Relaxed structures from a DFT study of Ru(EtCp)(dmpd) adsorbed on Ru(0001) precovered with 10.1 H per nm²

They can include metastable forms and reference structures, such as a clean host or a free molecule. Learned potentials proposed many of the starting structures, and made any amorphous part.

A slab (C14H36Ru101), relaxed in rev-vdW-DF2 with the first 50 atoms held:
151
Lattice="13.5531 0 0 -6.7765 11.7373 0 0 0 27.5" pbc="T T F"
Ru 0 1.565 6
Ru 2.711 1.565 6
Ru 5.421 1.565 6
Ru 8.132 1.565 6
Ru 10.842 1.565 6
Ru -1.355 3.912 6
Ru 1.355 3.912 6
Ru 4.066 3.912 6
Ru 6.777 3.912 6
Ru 9.487 3.912 6
Ru -2.711 6.26 6
Ru 0 6.26 6
Ru 2.711 6.26 6
Ru 5.421 6.26 6
Ru 8.132 6.26 6
Ru -4.066 8.607 6
Ru -1.355 8.607 6
Ru 1.355 8.607 6
Ru 4.066 8.607 6
Ru 6.776 8.607 6
Ru -5.421 10.955 6
Ru -2.711 10.955 6
Ru 0 10.955 6
Ru 2.711 10.955 6
Ru 5.421 10.955 6
Ru 1.355 0.782 8.138
Ru 4.066 0.782 8.138
Ru 6.777 0.782 8.138
Ru 9.487 0.782 8.138
Ru 12.198 0.782 8.138
Ru 0 3.13 8.138
Ru 2.711 3.13 8.138
Ru 5.421 3.13 8.138
Ru 8.132 3.13 8.138
Ru 10.843 3.13 8.138
Ru -1.355 5.477 8.138
Ru 1.355 5.477 8.138
Ru 4.066 5.477 8.138
Ru 6.777 5.477 8.138
Ru 9.487 5.477 8.138
Ru -2.711 7.825 8.138
Ru 0 7.825 8.138
Ru 2.711 7.825 8.138
Ru 5.421 7.825 8.138
Ru 8.132 7.825 8.138
Ru -4.066 10.172 8.138
Ru -1.355 10.172 8.138
Ru 1.355 10.172 8.138
Ru 4.066 10.172 8.138
Ru 6.777 10.172 8.138
Ru 0.001 1.564 10.27
Ru 2.713 1.563 10.265
Ru 5.421 1.565 10.264
Ru 8.132 1.565 10.267
Ru 10.843 1.567 10.272
Ru -1.356 3.909 10.266
Ru 1.356 3.914 10.258
Ru 4.07 3.911 10.263
Ru 6.775 3.91 10.258
Ru 9.487 3.915 10.259
Ru -2.711 6.261 10.268
Ru 0.002 6.259 10.254
Ru 2.709 6.256 10.264
Ru 5.425 6.257 10.266
Ru 8.137 6.259 10.264
Ru -4.062 8.602 10.262
Ru -1.355 8.606 10.255
Ru 1.363 8.609 10.263
Ru 4.067 8.603 10.272
Ru 6.781 8.599 10.266
Ru -5.414 10.953 10.266
Ru -2.71 10.951 10.261
Ru -0.003 10.953 10.262
Ru 2.709 10.954 10.274
Ru 5.42 10.953 10.268
Ru -1.356 5.463 12.339
Ru 1.36 5.476 12.329
Ru 9.466 5.462 12.319
Ru 0.011 7.827 12.336
Ru 8.143 7.832 12.335
Ru -4.083 10.154 12.333
Ru -1.347 10.18 12.323
Ru 1.351 0.755 12.393
Ru 4.069 0.756 12.393
Ru 6.783 0.758 12.392
Ru 9.494 0.777 12.392
Ru 12.196 0.781 12.39
Ru -0.001 3.136 12.354
Ru 2.69 3.139 12.388
Ru 5.438 3.141 12.386
Ru 10.834 3.146 12.356
Ru 8.149 3.165 12.367
Ru 4.046 5.49 12.394
Ru 6.819 5.466 12.37
Ru -2.719 7.842 12.353
Ru 2.69 7.819 12.364
Ru 5.441 7.838 12.393
Ru 1.341 10.151 12.361
Ru 4.067 10.173 12.393
Ru 6.8 10.156 12.362
H 10.84 0 13.445
H 4.062 2.344 13.403
H -1.357 2.409 13.424
H 1.348 2.36 13.422
H 6.784 2.362 13.412
H 9.486 2.402 13.431
H 2.688 4.709 13.439
H 5.437 4.697 13.416
H 4.055 7.038 13.423
H 6.809 7.028 13.413
H 2.664 9.359 13.432
H 5.442 9.377 13.438
H -6.76 11.724 13.434
H -4.067 11.71 13.433
H -1.355 11.711 13.444
H 1.344 11.73 13.432
C -1.195 7.202 14.271
H -0.178 7.726 14.281
H -0.547 5.036 14.711
C -1.34 5.785 14.695
C -2.421 7.894 14.72
H -2.546 8.976 14.781
H 8.342 7.73 15.025
C -2.628 5.669 15.346
C -3.291 6.928 15.358
H 7.96 5.303 15.509
H 0.861 9.603 15.579
H 10.519 4.736 15.73
C 8.886 7.239 15.86
H 1.505 7.358 16.108
C 8.094 6.024 16.331
Ru -1.293 7.044 16.491
H -0.412 10.458 16.492
C 0.455 9.788 16.586
H 7.095 6.326 16.676
H -4.606 8.005 16.652
C 0.812 7.289 16.956
H 8.597 5.505 17.162
H 1.24 10.32 17.151
C 0.115 8.494 17.283
H 1.134 6.583 17.719
C -1.039 8.467 18.135
H -1.574 9.417 18.244
C -1.205 5.985 18.357
H -1.918 5.167 18.505
H -0.19 5.719 18.649
C -1.735 7.302 18.592
H -3.591 8.411 18.848
H -3.755 6.635 18.955
C -3.104 7.488 19.193
H -3.023 7.538 20.291

A slab (C14H36Ru101), relaxed in rev-vdW-DF2 with the first 50 atoms held:
151
Lattice="13.5531 0 0 -6.7765 11.7373 0 0 0 27.5" pbc="T T F"
Ru 0 1.565 6
Ru 2.711 1.565 6
Ru 5.421 1.565 6
Ru 8.132 1.565 6
Ru 10.842 1.565 6
Ru -1.355 3.912 6
Ru 1.355 3.912 6
Ru 4.066 3.912 6
Ru 6.777 3.912 6
Ru 9.487 3.912 6
Ru -2.711 6.26 6
Ru 0 6.26 6
Ru 2.711 6.26 6
Ru 5.421 6.26 6
Ru 8.132 6.26 6
Ru -4.066 8.607 6
Ru -1.355 8.607 6
Ru 1.355 8.607 6
Ru 4.066 8.607 6
Ru 6.776 8.607 6
Ru -5.421 10.955 6
Ru -2.711 10.955 6
Ru 0 10.955 6
Ru 2.711 10.955 6
Ru 5.421 10.955 6
Ru 1.355 0.782 8.138
Ru 4.066 0.782 8.138
Ru 6.777 0.782 8.138
Ru 9.487 0.782 8.138
Ru 12.198 0.782 8.138
Ru 0 3.13 8.138
Ru 2.711 3.13 8.138
Ru 5.421 3.13 8.138
Ru 8.132 3.13 8.138
Ru 10.843 3.13 8.138
Ru -1.355 5.477 8.138
Ru 1.355 5.477 8.138
Ru 4.066 5.477 8.138
Ru 6.777 5.477 8.138
Ru 9.487 5.477 8.138
Ru -2.711 7.825 8.138
Ru 0 7.825 8.138
Ru 2.711 7.825 8.138
Ru 5.421 7.825 8.138
Ru 8.132 7.825 8.138
Ru -4.066 10.172 8.138
Ru -1.355 10.172 8.138
Ru 1.355 10.172 8.138
Ru 4.066 10.172 8.138
Ru 6.777 10.172 8.138
Ru 0.005 1.562 10.259
Ru 2.712 1.566 10.264
Ru 5.423 1.562 10.271
Ru 8.131 1.565 10.253
Ru 10.838 1.564 10.267
Ru -1.356 3.916 10.267
Ru 1.355 3.912 10.269
Ru 4.068 3.911 10.262
Ru 6.778 3.914 10.268
Ru 9.493 3.909 10.265
Ru -2.712 6.26 10.254
Ru 0.004 6.253 10.262
Ru 2.713 6.266 10.26
Ru 5.421 6.26 10.273
Ru 8.131 6.258 10.268
Ru -4.062 8.607 10.271
Ru -1.351 8.601 10.255
Ru 1.352 8.609 10.269
Ru 4.062 8.603 10.26
Ru 6.779 8.606 10.262
Ru -5.422 10.953 10.265
Ru -2.704 10.951 10.268
Ru 0.008 10.954 10.255
Ru 2.718 10.954 10.262
Ru 5.421 10.955 10.269
Ru 1.38 5.466 12.332
Ru 0.005 7.801 12.346
Ru 2.712 7.823 12.337
Ru -1.374 10.182 12.346
Ru 4.089 10.157 12.331
Ru 1.372 0.772 12.37
Ru 4.039 0.768 12.366
Ru 6.787 0.776 12.351
Ru 9.489 0.775 12.357
Ru 12.201 0.795 12.364
Ru -0.009 3.121 12.364
Ru 2.705 3.136 12.367
Ru 5.406 3.136 12.395
Ru 8.131 3.111 12.391
Ru 10.875 3.111 12.368
Ru -1.347 5.48 12.358
Ru 4.029 5.472 12.367
Ru 6.775 5.478 12.392
Ru 9.502 5.487 12.39
Ru -2.699 7.82 12.352
Ru 8.118 7.834 12.394
Ru 5.407 7.859 12.367
Ru -4.066 10.203 12.366
Ru 1.378 10.177 12.35
Ru 6.768 10.174 12.367
H 10.823 0.003 13.403
H 13.549 0.002 13.421
H 1.352 2.349 13.421
H 6.788 2.331 13.429
H 9.49 2.323 13.422
H 4.046 2.356 13.43
H -2.688 4.705 13.421
H -0.011 4.713 13.406
H 5.396 4.691 13.428
H 8.14 4.69 13.418
H -4.047 7.04 13.427
H 4.041 7.057 13.422
H 6.766 7.066 13.428
H -2.658 9.384 13.425
H 8.114 9.402 13.428
H -1.325 11.696 13.42
H -0.21 8.517 14.207
H 0.623 9.975 14.196
C -0.076 7.741 15.003
C 1.391 10.262 14.957
H 1.48 11.343 15.095
H -0.968 7.128 15.151
H 4.489 10.053 15.209
H 1.648 5.159 15.264
C 1.157 7.23 15.513
C 2.447 9.453 15.481
C 2.333 8.036 15.639
C 1.226 5.822 16.042
C 3.707 10.105 15.989
H -1.702 11.592 16.016
H 3.187 7.548 16.121
H 3.542 11.168 16.211
H 0.226 5.44 16.289
H 6.528 0.71 16.532
Ru 0.614 9.052 16.599
C 5.669 0.127 16.903
H 1.871 5.752 16.931
H 4.094 9.6 16.886
H -2.264 9.158 17.155
H 4.48 1.9 17.323
C -1.308 9.365 17.632
C -0.615 10.614 17.569
C 4.827 0.997 17.846
H 3.944 0.449 18.205
C 0.621 10.447 18.294
C -0.516 8.431 18.382
H 1.374 11.22 18.435
H -0.784 7.401 18.602
H 5.411 1.312 18.724
C 0.682 9.104 18.797
H 1.476 8.682 19.407

A slab (C14H36Ru101), relaxed in rev-vdW-DF2 with the first 50 atoms held:
151
Lattice="13.5531 0 0 -6.7765 11.7373 0 0 0 27.5" pbc="T T F"
Ru 0 1.565 6
Ru 2.711 1.565 6
Ru 5.421 1.565 6
Ru 8.132 1.565 6
Ru 10.842 1.565 6
Ru -1.355 3.912 6
Ru 1.355 3.912 6
Ru 4.066 3.912 6
Ru 6.777 3.912 6
Ru 9.487 3.912 6
Ru -2.711 6.26 6
Ru 0 6.26 6
Ru 2.711 6.26 6
Ru 5.421 6.26 6
Ru 8.132 6.26 6
Ru -4.066 8.607 6
Ru -1.355 8.607 6
Ru 1.355 8.607 6
Ru 4.066 8.607 6
Ru 6.776 8.607 6
Ru -5.421 10.955 6
Ru -2.711 10.955 6
Ru 0 10.955 6
Ru 2.711 10.955 6
Ru 5.421 10.955 6
Ru 1.355 0.782 8.138
Ru 4.066 0.782 8.138
Ru 6.777 0.782 8.138
Ru 9.487 0.782 8.138
Ru 12.198 0.782 8.138
Ru 0 3.13 8.138
Ru 2.711 3.13 8.138
Ru 5.421 3.13 8.138
Ru 8.132 3.13 8.138
Ru 10.843 3.13 8.138
Ru -1.355 5.477 8.138
Ru 1.355 5.477 8.138
Ru 4.066 5.477 8.138
Ru 6.777 5.477 8.138
Ru 9.487 5.477 8.138
Ru -2.711 7.825 8.138
Ru 0 7.825 8.138
Ru 2.711 7.825 8.138
Ru 5.421 7.825 8.138
Ru 8.132 7.825 8.138
Ru -4.066 10.172 8.138
Ru -1.355 10.172 8.138
Ru 1.355 10.172 8.138
Ru 4.066 10.172 8.138
Ru 6.777 10.172 8.138
Ru 0.004 1.565 10.259
Ru 2.72 1.556 10.27
Ru 5.409 1.559 10.264
Ru 8.132 1.563 10.267
Ru 10.846 1.564 10.262
Ru -1.353 3.911 10.268
Ru 1.363 3.912 10.26
Ru 4.068 3.911 10.267
Ru 6.775 3.914 10.262
Ru 9.491 3.911 10.268
Ru -2.709 6.265 10.272
Ru 0.003 6.259 10.269
Ru 2.714 6.256 10.264
Ru 5.42 6.258 10.267
Ru 8.13 6.261 10.268
Ru -4.066 8.612 10.264
Ru -1.354 8.611 10.262
Ru 1.358 8.606 10.253
Ru 4.067 8.607 10.261
Ru 6.776 8.609 10.258
Ru 5.426 10.948 10.263
Ru -5.419 10.957 10.262
Ru -2.711 10.958 10.278
Ru 0.003 10.96 10.264
Ru 2.71 10.951 10.269
Ru 1.331 0.798 12.311
Ru 6.776 0.804 12.321
Ru 2.716 3.107 12.34
Ru 5.427 3.106 12.337
Ru -2.707 7.822 12.349
Ru 6.791 10.181 12.334
Ru 4.066 0.805 12.359
Ru 9.474 0.795 12.389
Ru 12.225 0.779 12.355
Ru 0.019 3.107 12.358
Ru 8.118 3.121 12.358
Ru 10.844 3.131 12.391
Ru 6.782 5.449 12.392
Ru -1.357 5.473 12.389
Ru 1.353 5.453 12.392
Ru 4.065 5.452 12.396
Ru 9.494 5.474 12.386
Ru -0.004 7.843 12.357
Ru 2.694 7.835 12.386
Ru 5.443 7.834 12.39
Ru 8.134 7.833 12.35
Ru -4.09 10.176 12.355
Ru -1.334 10.177 12.35
Ru 1.333 10.162 12.36
Ru 4.087 10.186 12.393
H 10.858 0 13.42
H -1.309 2.318 13.426
H 9.461 2.332 13.436
H -2.71 4.693 13.443
H 0.016 4.678 13.43
H 2.707 4.666 13.435
H 5.419 4.667 13.432
H 8.115 4.68 13.437
H 4.067 7.043 13.403
H -4.061 7.101 13.425
H -1.357 7.103 13.43
H 1.351 7.055 13.417
H 6.778 7.054 13.422
H 2.697 9.389 13.419
H 5.443 9.406 13.434
H 1.343 11.716 13.402
H -3.546 9.637 14.256
H -1.825 9.727 14.29
H 0.967 1.131 14.589
H 6.775 1.527 14.834
C -4.197 10.262 14.914
C -1.284 10.383 15.015
C 3.95 0.636 15.122
H -5.156 9.794 15.149
C -4.088 11.673 15.145
C 5.262 0.041 15.231
H -0.297 9.998 15.279
H 3.897 1.694 15.397
C 1.461 0.724 15.503
C 6.381 0.94 15.689
H 0.711 0.085 15.993
H 7.217 0.353 16.092
H 1.694 1.59 16.139
H 6.037 1.662 16.445
Ru -2.807 10.657 16.562
H -3.294 7.992 17.661
H 3.77 2.16 17.756
C -3.086 9.013 17.968
H -0.844 9.073 18.06
C -1.794 9.582 18.202
H -5.137 9.935 18.163
C -4.056 10.044 18.238
H 1.768 0.854 18.624
C -1.963 10.94 18.61
C -3.368 11.239 18.642
C 3.572 2.039 18.831
H -1.158 11.633 18.844
C 2.759 0.774 19.099
H 3.033 2.93 19.182
H 4.542 2.014 19.35
H 2.566 0.689 20.184

A slab (C14H36Ru101), relaxed in rev-vdW-DF2 with the first 50 atoms held:
151
Lattice="13.5531 0 0 -6.7765 11.7373 0 0 0 27.5" pbc="T T F"
Ru 0 1.565 6
Ru 2.711 1.565 6
Ru 5.421 1.565 6
Ru 8.132 1.565 6
Ru 10.842 1.565 6
Ru -1.355 3.912 6
Ru 1.355 3.912 6
Ru 4.066 3.912 6
Ru 6.777 3.912 6
Ru 9.487 3.912 6
Ru -2.711 6.26 6
Ru 0 6.26 6
Ru 2.711 6.26 6
Ru 5.421 6.26 6
Ru 8.132 6.26 6
Ru -4.066 8.607 6
Ru -1.355 8.607 6
Ru 1.355 8.607 6
Ru 4.066 8.607 6
Ru 6.776 8.607 6
Ru -5.421 10.955 6
Ru -2.711 10.955 6
Ru 0 10.955 6
Ru 2.711 10.955 6
Ru 5.421 10.955 6
Ru 1.355 0.782 8.138
Ru 4.066 0.782 8.138
Ru 6.777 0.782 8.138
Ru 9.487 0.782 8.138
Ru 12.198 0.782 8.138
Ru 0 3.13 8.138
Ru 2.711 3.13 8.138
Ru 5.421 3.13 8.138
Ru 8.132 3.13 8.138
Ru 10.843 3.13 8.138
Ru -1.355 5.477 8.138
Ru 1.355 5.477 8.138
Ru 4.066 5.477 8.138
Ru 6.777 5.477 8.138
Ru 9.487 5.477 8.138
Ru -2.711 7.825 8.138
Ru 0 7.825 8.138
Ru 2.711 7.825 8.138
Ru 5.421 7.825 8.138
Ru 8.132 7.825 8.138
Ru -4.066 10.172 8.138
Ru -1.355 10.172 8.138
Ru 1.355 10.172 8.138
Ru 4.066 10.172 8.138
Ru 6.777 10.172 8.138
Ru 0.004 10.954 10.25
Ru -0.001 1.557 10.264
Ru 2.719 1.566 10.251
Ru 5.424 1.558 10.273
Ru 8.139 1.559 10.261
Ru 10.839 1.57 10.266
Ru -1.357 3.909 10.278
Ru 1.355 3.911 10.265
Ru 4.066 3.913 10.266
Ru 6.782 3.907 10.283
Ru 9.492 3.91 10.257
Ru -2.707 6.258 10.251
Ru -0.006 6.259 10.273
Ru 2.713 6.258 10.262
Ru 5.421 6.259 10.266
Ru 8.136 6.261 10.27
Ru -4.068 8.61 10.266
Ru -1.354 8.604 10.253
Ru 1.354 8.609 10.26
Ru 4.071 8.61 10.267
Ru 6.779 8.606 10.264
Ru -5.419 10.955 10.265
Ru -2.707 10.95 10.261
Ru 2.706 10.957 10.271
Ru 5.419 10.96 10.268
Ru 1.378 0.797 12.337
Ru 12.216 0.794 12.334
Ru 0.017 3.116 12.331
Ru 8.118 3.133 12.342
Ru 1.352 10.16 12.317
Ru 4.04 10.156 12.329
Ru 4.031 0.773 12.366
Ru 6.786 0.751 12.356
Ru 9.521 0.752 12.366
Ru 2.693 3.104 12.362
Ru 5.418 3.126 12.39
Ru 10.864 3.132 12.372
Ru -1.366 5.464 12.363
Ru 1.361 5.459 12.385
Ru 4.067 5.473 12.391
Ru 6.776 5.482 12.394
Ru 9.503 5.478 12.354
Ru -2.693 7.815 12.387
Ru 5.398 7.838 12.394
Ru 8.136 7.821 12.391
Ru 0.022 7.858 12.363
Ru 2.696 7.853 12.361
Ru -4.065 10.195 12.365
Ru -1.336 10.179 12.363
Ru 6.783 10.193 12.394
H 0.04 0.014 13.418
H 4.017 2.316 13.433
H 6.755 2.303 13.405
H -0.022 4.686 13.408
H 2.689 4.678 13.43
H 5.423 4.694 13.438
H 8.163 4.717 13.415
H -4.037 7.034 13.428
H 6.769 7.05 13.429
H -1.364 7.058 13.42
H 1.357 7.089 13.425
H 4.052 7.067 13.424
H -5.423 9.407 13.426
H -2.682 9.395 13.407
H 5.403 9.414 13.426
H -1.329 11.7 13.425
C 9.612 2.236 14.53
H 8.603 2.661 14.533
C 9.909 0.817 14.742
H 0.294 2.46 14.678
H 9.174 0.014 14.816
C 10.827 3 14.793
H 10.854 4.082 14.918
C 11.294 0.754 15.201
C 11.844 2.079 15.262
H 5.053 11.574 15.438
C -0.304 2.441 15.622
H -0.524 4.611 15.709
H 0.139 1.621 16.212
C -0.139 3.784 16.326
H 0.925 3.988 16.512
Ru 10.118 1.869 16.675
H 7.514 3.036 16.918
H 8.763 5.054 16.884
H -0.673 3.798 17.288
C 8.234 2.52 17.562
H 10.341 5.209 17.707
C 9.32 4.813 17.802
H 3.548 11.112 17.967
H 7.792 1.718 18.149
C 9.302 3.325 18.061
C 9.892 0.358 18.182
H 12.568 0.107 18.398
H 8.878 0.301 18.575
C 10.823 1.348 18.646
H 8.823 5.343 18.63
C 10.47 2.737 18.652
H -0.607 1.798 18.835
H 11.273 3.432 18.916
C 12.24 0.971 18.994
H 12.297 0.673 20.055

A slab (C14H36Ru101), relaxed in rev-vdW-DF2 with the first 50 atoms held:
151
Lattice="13.5531 0 0 -6.7765 11.7373 0 0 0 27.5" pbc="T T F"
Ru 0 1.565 6
Ru 2.711 1.565 6
Ru 5.421 1.565 6
Ru 8.132 1.565 6
Ru 10.842 1.565 6
Ru -1.355 3.912 6
Ru 1.355 3.912 6
Ru 4.066 3.912 6
Ru 6.777 3.912 6
Ru 9.487 3.912 6
Ru -2.711 6.26 6
Ru 0 6.26 6
Ru 2.711 6.26 6
Ru 5.421 6.26 6
Ru 8.132 6.26 6
Ru -4.066 8.607 6
Ru -1.355 8.607 6
Ru 1.355 8.607 6
Ru 4.066 8.607 6
Ru 6.776 8.607 6
Ru -5.421 10.955 6
Ru -2.711 10.955 6
Ru 0 10.955 6
Ru 2.711 10.955 6
Ru 5.421 10.955 6
Ru 1.355 0.782 8.138
Ru 4.066 0.782 8.138
Ru 6.777 0.782 8.138
Ru 9.487 0.782 8.138
Ru 12.198 0.782 8.138
Ru 0 3.13 8.138
Ru 2.711 3.13 8.138
Ru 5.421 3.13 8.138
Ru 8.132 3.13 8.138
Ru 10.843 3.13 8.138
Ru -1.355 5.477 8.138
Ru 1.355 5.477 8.138
Ru 4.066 5.477 8.138
Ru 6.777 5.477 8.138
Ru 9.487 5.477 8.138
Ru -2.711 7.825 8.138
Ru 0 7.825 8.138
Ru 2.711 7.825 8.138
Ru 5.421 7.825 8.138
Ru 8.132 7.825 8.138
Ru -4.066 10.172 8.138
Ru -1.355 10.172 8.138
Ru 1.355 10.172 8.138
Ru 4.066 10.172 8.138
Ru 6.777 10.172 8.138
Ru -0.001 1.561 10.259
Ru 2.713 1.564 10.267
Ru 5.425 1.567 10.262
Ru 8.134 1.558 10.27
Ru 10.838 1.57 10.254
Ru -1.345 3.91 10.254
Ru 1.354 3.914 10.271
Ru 4.064 3.913 10.268
Ru 6.779 3.911 10.259
Ru 9.491 3.912 10.262
Ru -2.712 6.261 10.261
Ru -0.002 6.26 10.265
Ru 2.715 6.254 10.258
Ru 5.426 6.261 10.258
Ru 8.132 6.256 10.272
Ru -4.066 8.607 10.266
Ru -1.35 8.608 10.271
Ru 1.36 8.601 10.261
Ru 4.059 8.609 10.262
Ru 6.777 8.608 10.269
Ru -2.711 10.95 10.261
Ru -5.422 10.958 10.275
Ru 0.003 10.954 10.259
Ru 2.719 10.952 10.261
Ru 5.423 10.957 10.256
Ru 12.183 0.783 12.337
Ru -0.001 3.106 12.344
Ru 10.865 3.133 12.337
Ru 4.085 5.489 12.343
Ru 2.723 7.802 12.343
Ru 5.396 7.822 12.342
Ru 4.099 10.161 12.344
Ru 1.338 0.822 12.37
Ru 4.077 0.775 12.366
Ru 6.75 0.769 12.365
Ru 9.528 0.777 12.363
Ru 2.706 3.133 12.368
Ru 5.419 3.133 12.363
Ru 8.141 3.149 12.394
Ru -1.362 5.454 12.363
Ru 1.369 5.498 12.369
Ru 6.736 5.474 12.367
Ru 9.507 5.468 12.365
Ru -2.705 7.802 12.394
Ru 0.026 7.81 12.367
Ru 8.112 7.833 12.394
Ru -4.051 10.183 12.393
Ru -1.354 10.199 12.367
Ru 1.358 10.171 12.389
Ru 6.747 10.171 12.367
H 2.718 0.015 13.419
H 13.502 0.031 13.425
H 4.066 2.345 13.42
H 6.775 2.367 13.413
H 9.522 2.355 13.409
H -0.02 4.674 13.41
H 2.712 4.728 13.422
H 8.128 4.676 13.425
H -4.053 7.034 13.427
H -1.348 7.014 13.421
H 6.739 7.035 13.421
H -2.703 9.402 13.423
H 0.021 9.405 13.42
H 2.732 9.381 13.398
H 8.11 9.391 13.422
H 1.371 11.713 13.407
H 6.191 0.222 15.236
H 10.611 0.839 15.284
H 8.283 1.295 15.44
H 1.559 9.238 15.436
H 4.249 9.989 15.386
H 4.292 7.472 15.509
H 5.937 8.145 15.61
H 5.276 1.497 16.075
H 11.052 2.367 16.079
C 4.968 8.082 16.129
C 5.87 0.579 16.228
C 10.784 1.312 16.264
C 4.383 9.482 16.36
C 8.284 1.231 16.534
C 1.773 9.277 16.503
H 11.654 0.83 16.735
H -1.575 11.562 16.668
H 5.101 10.092 16.933
C 7.038 0.862 17.14
H 5.121 7.553 17.082
C 3.076 9.427 17.087
C 9.573 1.234 17.16
H -0.262 9.033 17.432
C 0.81 9.168 17.557
Ru 1.761 11.14 17.718
C 6.94 0.619 18.548
C 2.899 9.412 18.512
C 9.721 1.019 18.569
C 1.513 9.245 18.809
H 6.024 0.114 18.871
H 10.741 0.803 18.901
H 3.696 9.522 19.244
H 7.32 1.329 19.281
H 9.143 1.58 19.301
H 1.074 9.183 19.801

A slab (C14H36Ru101), relaxed in rev-vdW-DF2 with the first 50 atoms held:
151
Lattice="13.5531 0 0 -6.7765 11.7373 0 0 0 27.5" pbc="T T F"
Ru 0 1.565 6
Ru 2.711 1.565 6
Ru 5.421 1.565 6
Ru 8.132 1.565 6
Ru 10.842 1.565 6
Ru -1.355 3.912 6
Ru 1.355 3.912 6
Ru 4.066 3.912 6
Ru 6.776 3.912 6
Ru 9.487 3.912 6
Ru -2.711 6.26 6
Ru 0 6.26 6
Ru 2.711 6.26 6
Ru 5.421 6.26 6
Ru 8.132 6.26 6
Ru -4.066 8.607 6
Ru -1.355 8.607 6
Ru 1.355 8.607 6
Ru 4.066 8.607 6
Ru 6.776 8.607 6
Ru -5.421 10.955 6
Ru -2.711 10.955 6
Ru 0 10.955 6
Ru 2.711 10.955 6
Ru 5.421 10.955 6
Ru 1.355 0.782 8.138
Ru 4.066 0.782 8.138
Ru 6.776 0.782 8.138
Ru 9.487 0.782 8.138
Ru 12.198 0.782 8.138
Ru 0 3.13 8.138
Ru 2.711 3.13 8.138
Ru 5.421 3.13 8.138
Ru 8.132 3.13 8.138
Ru 10.842 3.13 8.138
Ru -1.355 5.477 8.138
Ru 1.355 5.477 8.138
Ru 4.066 5.477 8.138
Ru 6.776 5.477 8.138
Ru 9.487 5.477 8.138
Ru -2.711 7.825 8.138
Ru 0 7.825 8.138
Ru 2.711 7.825 8.138
Ru 5.421 7.825 8.138
Ru 8.132 7.825 8.138
Ru -4.066 10.172 8.138
Ru -1.355 10.172 8.138
Ru 1.355 10.172 8.138
Ru 4.066 10.172 8.138
Ru 6.776 10.172 8.138
Ru -0.005 1.57 10.255
Ru 2.71 1.561 10.258
Ru 5.423 1.564 10.267
Ru 8.136 1.567 10.262
Ru 10.845 1.558 10.27
Ru -1.351 3.912 10.263
Ru 1.365 3.909 10.253
Ru 4.064 3.913 10.272
Ru 6.774 3.912 10.268
Ru 9.491 3.911 10.262
Ru -2.711 6.256 10.271
Ru -0.002 6.26 10.26
Ru 2.708 6.26 10.264
Ru 5.425 6.254 10.26
Ru 8.136 6.261 10.258
Ru -4.066 8.607 10.269
Ru -1.356 8.606 10.266
Ru 1.361 8.608 10.27
Ru 4.071 8.602 10.261
Ru 6.77 8.608 10.263
Ru 0 10.949 10.26
Ru -5.419 10.957 10.255
Ru -2.712 10.958 10.274
Ru 2.714 10.954 10.259
Ru 5.429 10.952 10.261
Ru 1.34 0.783 12.337
Ru 0.021 3.13 12.338
Ru 2.71 3.106 12.343
Ru 6.796 5.489 12.344
Ru 5.434 7.803 12.345
Ru 8.107 7.822 12.343
Ru 6.809 10.161 12.343
Ru 4.047 0.822 12.369
Ru 6.789 0.775 12.368
Ru 9.459 0.769 12.367
Ru 12.241 0.778 12.366
Ru 5.416 3.133 12.369
Ru 8.129 3.133 12.363
Ru 10.853 3.148 12.396
Ru -1.335 5.468 12.365
Ru 1.349 5.452 12.362
Ru 4.079 5.497 12.369
Ru 9.445 5.475 12.368
Ru -2.731 7.832 12.395
Ru 0.003 7.8 12.392
Ru 2.738 7.809 12.363
Ru -4.097 10.171 12.366
Ru -1.339 10.181 12.388
Ru 1.356 10.201 12.367
Ru 4.071 10.171 12.391
H 2.663 0.031 13.424
H 5.425 0.021 13.411
H -1.315 2.344 13.422
H 6.777 2.341 13.423
H 9.487 2.372 13.41
H 2.689 4.675 13.411
H 5.421 4.728 13.422
H 10.839 4.677 13.424
H -1.34 7.036 13.43
H 1.357 7.007 13.41
H 9.44 7.042 13.429
H -2.738 9.388 13.414
H 0.011 9.397 13.421
H 2.736 9.409 13.415
H 5.441 9.392 13.404
H 4.089 11.716 13.403
H 9.184 0.357 15.209
H 1.716 8.33 15.268
H -1.532 10.057 15.448
H 4.775 7.418 15.498
H 6.914 0 15.562
H 4.05 9.824 15.635
H 6.159 8.475 15.869
C 9.341 0.76 16.223
H 9.306 1.862 16.153
C 5.201 8.096 16.257
C 1.801 8.302 16.352
H -2.717 11.004 16.378
C -1.878 10.292 16.466
H 10.352 0.485 16.557
C 4.234 9.25 16.559
C 0.243 11.636 16.648
H -2.273 9.373 16.922
H -0.144 7.36 16.982
C 2.934 8.753 17.111
C 8.294 0.272 17.19
H 5.404 7.501 17.16
C 0.82 7.785 17.257
H 4.7 9.945 17.278
C -0.781 10.885 17.314
Ru 1.129 9.928 17.699
C 2.633 8.508 18.497
C 8.621 0.052 18.567
C 1.34 7.913 18.588
C -0.686 10.579 18.709
H 9.685 0.14 18.809
H -1.38 9.812 19.067
H 3.283 8.745 19.336
H 7.972 0.384 19.376
H 0.837 7.621 19.506
H -0.47 11.344 19.453
